Relaxed point defects in AuAg3Se2 (I4132)

Each is one defect in a periodic cell, named by the atoms that it adds and removes. Nearby atoms may have rearranged, and its site needn't be the most stable one. Unless it was free, the lattice is the bulk crystal's, which may come from another functional.

One Ag vacancy (Ag47Au16Se32), relaxed in r2SCAN+rVV10:
95
Lattice="9.9448 9.9448 0 0 -9.9448 9.9448 9.9448 0 -9.9448" pbc="T T T"
Au 11.183 1.225 -8.7
Se 17.216 7.651 -7.646
Ag 8.755 0 -7.459
Ag 16.204 4.962 -7.461
Se 12.625 2.644 -7.289
Ag 9.964 2.483 -6.26
Au 11.183 -1.225 -6.217
Au 18.649 6.215 -6.224
Ag 14.925 7.46 -6.164
Se 14.726 4.784 -5.159
Ag 7.466 -1.277 -4.958
Ag 12.467 1.167 -5.046
Ag 17.405 3.771 -4.971
Ag 12.429 6.269 -4.952
Se 9.755 0.201 -4.775
Se 10.13 4.789 -4.775
Ag 9.954 -2.481 -3.788
Au 13.638 -1.255 -3.742
Ag 14.918 2.475 -3.703
Au 16.16 6.215 -3.727
Au 13.677 8.7 -3.715
Se 7.639 2.291 -2.678
Se 17.606 2.304 -2.666
Se 12.24 2.666 -2.696
Ag 16.073 0.002 -2.57
Ag 8.663 -4.972 -2.486
Ag 11.238 0.006 -2.498
Ag 8.646 4.972 -2.486
Ag 13.712 4.972 -2.486
Ag 6.128 -0.002 -2.403
Se 12.23 -2.687 -2.28
Se 7.661 -2.304 -2.306
Se 12.24 7.279 -2.276
Ag 4.973 -2.475 -1.269
Ag 14.913 -2.489 -1.296
Au 13.677 1.245 -1.257
Ag 9.954 -7.464 -1.184
Au 3.693 1.255 -1.231
Ag 9.938 2.482 -1.204
Au 6.217 3.72 -1.232
Au 16.16 3.73 -1.245
Se 10.134 -4.785 -0.182
Se 9.755 -0.194 -0.193
Se 10.13 5.156 -0.197
Ag 12.434 -6.269 0.01
Ag 7.46 -3.771 -0.001
Ag 12.434 -1.197 0
Ag 7.438 1.268 0.003
Ag 17.411 1.277 -0.014
Ag 12.429 3.676 -0.021
Ag 7.461 6.171 0.003
Ag 2.522 -1.167 0.074
Se 4.781 -4.784 0.187
Se 14.734 -4.786 0.193
Se 5.112 -0.174 0.213
Se 15.113 -0.186 0.17
Au 11.19 1.238 1.238
Ag 4.951 2.436 1.213
Ag 14.925 2.485 1.191
Au 8.712 3.727 1.249
Au 8.704 -6.215 1.251
Ag 9.954 -2.499 1.299
Ag 9.964 7.462 1.287
Se 12.624 -2.672 2.307
Se 2.68 -2.644 2.317
Se 7.273 -2.295 2.296
Ag 6.259 -4.962 2.489
Ag 11.207 -5.014 2.496
Ag 8.753 0 2.486
Ag 13.647 0 2.486
Ag 11.207 5.014 2.477
Se 7.272 -7.651 2.674
Se 7.273 2.295 2.676
Se 12.624 2.672 2.666
Au 8.712 -3.727 3.724
Au 11.19 -1.238 3.734
Ag 9.954 2.499 3.673
Ag 4.951 -2.436 3.759
Se 5.168 -9.758 4.802
Se 4.789 -5.158 4.78
Se 5.112 0.174 4.76
Ag 7.461 -6.171 4.97
Ag 2.49 -3.676 4.962
Ag 7.438 -1.268 4.969
Ag 12.434 1.197 4.972
Se 0.189 -5.159 5.154
Se 9.755 0.194 5.165
Au 6.217 -3.72 6.204
Ag 9.938 -2.482 6.176
Ag 4.969 -7.456 6.268
Se 2.285 -7.257 7.252
Ag 3.777 -4.972 7.459
Ag 11.238 -0.006 7.47
Se 7.639 -2.291 7.651
Se 9.755 -0.201 9.747
